Relaxed surfaces of Y5AuTe4 (I4/m)

Miller indices refer to the conventional cell with roughly a = 9.7 Å, c = 6.2 Å. A slab's termination, or an adsorbate's site, needn't be the most stable one. Unless it was free, the lattice is the bulk crystal's, which may come from another functional.

A (001) slab with O added as an adsorbate (3 Au, 1 O, 12 Te and 15 Y atoms), relaxed in RPBE with the first 20 atoms held:
31
Lattice="9.8074 0 0 0 9.8074 0 0 0 21.5055" pbc="T T F"
Te 6.819 0.926 6.167
Te 0.926 2.988 6.167
Te 8.881 6.819 6.167
Te 2.988 8.881 6.167
Y 3.937 2.112 6.537
Y 7.695 3.937 6.537
Y 2.112 5.87 6.537
Y 5.87 7.695 6.537
Au 4.904 4.904 6.562
Y 0 0 6.72
Au 0 0 9.503
Y 7.104 0.939 9.503
Te 4.038 1.872 9.503
Y 0.939 2.704 9.503
Te 7.935 4.038 9.503
Y 4.904 4.904 9.503
Te 1.872 5.769 9.503
Y 8.869 7.104 9.503
Te 5.769 7.935 9.503
Y 2.704 8.869 9.503
Y 9.749 0.006 12.283
Au 5.234 4.562 12.299
Y 4.036 1.99 12.445
Y 8 3.771 12.444
Te 2.876 9.018 12.626
Y 2.538 5.888 12.771
Te 8.908 6.76 12.82
Y 5.646 7.43 12.802
Te 6.842 0.815 12.915
Te 1.134 2.952 12.883
O 4.172 6.459 13.909

A (001) slab with CH3 added as an adsorbate (3 Au, 1 C, 3 H, 12 Te and 15 Y atoms), relaxed in RPBE with the first 20 atoms held:
34
Lattice="9.8074 0 0 0 9.8074 0 0 0 21.5055" pbc="T T F"
Te 6.819 0.926 6.167
Te 0.926 2.988 6.167
Te 8.881 6.819 6.167
Te 2.988 8.881 6.167
Y 3.937 2.112 6.537
Y 7.695 3.937 6.537
Y 2.112 5.87 6.537
Y 5.87 7.695 6.537
Au 4.904 4.904 6.562
Y 0 0 6.72
Au 0 0 9.503
Y 7.104 0.939 9.503
Te 4.038 1.872 9.503
Y 0.939 2.704 9.503
Te 7.935 4.038 9.503
Y 4.904 4.904 9.503
Te 1.872 5.769 9.503
Y 8.869 7.104 9.503
Te 5.769 7.935 9.503
Y 2.704 8.869 9.503
Y 0.014 9.806 12.285
Au 4.823 4.883 12.407
Y 2.011 5.89 12.448
Y 3.893 1.997 12.454
Y 5.852 7.726 12.451
Te 6.794 0.878 12.762
Te 0.96 2.977 12.824
Te 8.843 6.867 12.783
Y 7.695 3.921 12.911
Te 2.969 8.831 12.864
C 7.549 3.928 15.269
H 6.521 4.128 15.625
H 7.852 2.96 15.709
H 8.195 4.701 15.724

A (001) slab (3 Au, 12 Te and 15 Y atoms), relaxed in RPBE with the first 20 atoms held:
30
Lattice="9.8074 0 0 0 9.8074 0 0 0 21.5055" pbc="T T F"
Te 6.819 0.926 6.167
Te 0.926 2.988 6.167
Te 8.881 6.819 6.167
Te 2.988 8.881 6.167
Y 3.937 2.112 6.537
Y 7.695 3.937 6.537
Y 2.112 5.87 6.537
Y 5.87 7.695 6.537
Au 4.904 4.904 6.562
Y 0 0 6.72
Au 0 0 9.503
Y 7.104 0.939 9.503
Te 4.038 1.872 9.503
Y 0.939 2.704 9.503
Te 7.935 4.038 9.503
Y 4.904 4.904 9.503
Te 1.872 5.769 9.503
Y 8.869 7.104 9.503
Te 5.769 7.935 9.503
Y 2.704 8.869 9.503
Y 9.805 9.805 12.283
Au 4.901 4.901 12.44
Y 3.933 2.105 12.467
Y 7.698 3.933 12.468
Y 2.105 5.869 12.467
Y 5.87 7.698 12.468
Te 6.817 0.926 12.838
Te 0.927 2.986 12.839
Te 8.877 6.816 12.838
Te 2.986 8.876 12.839
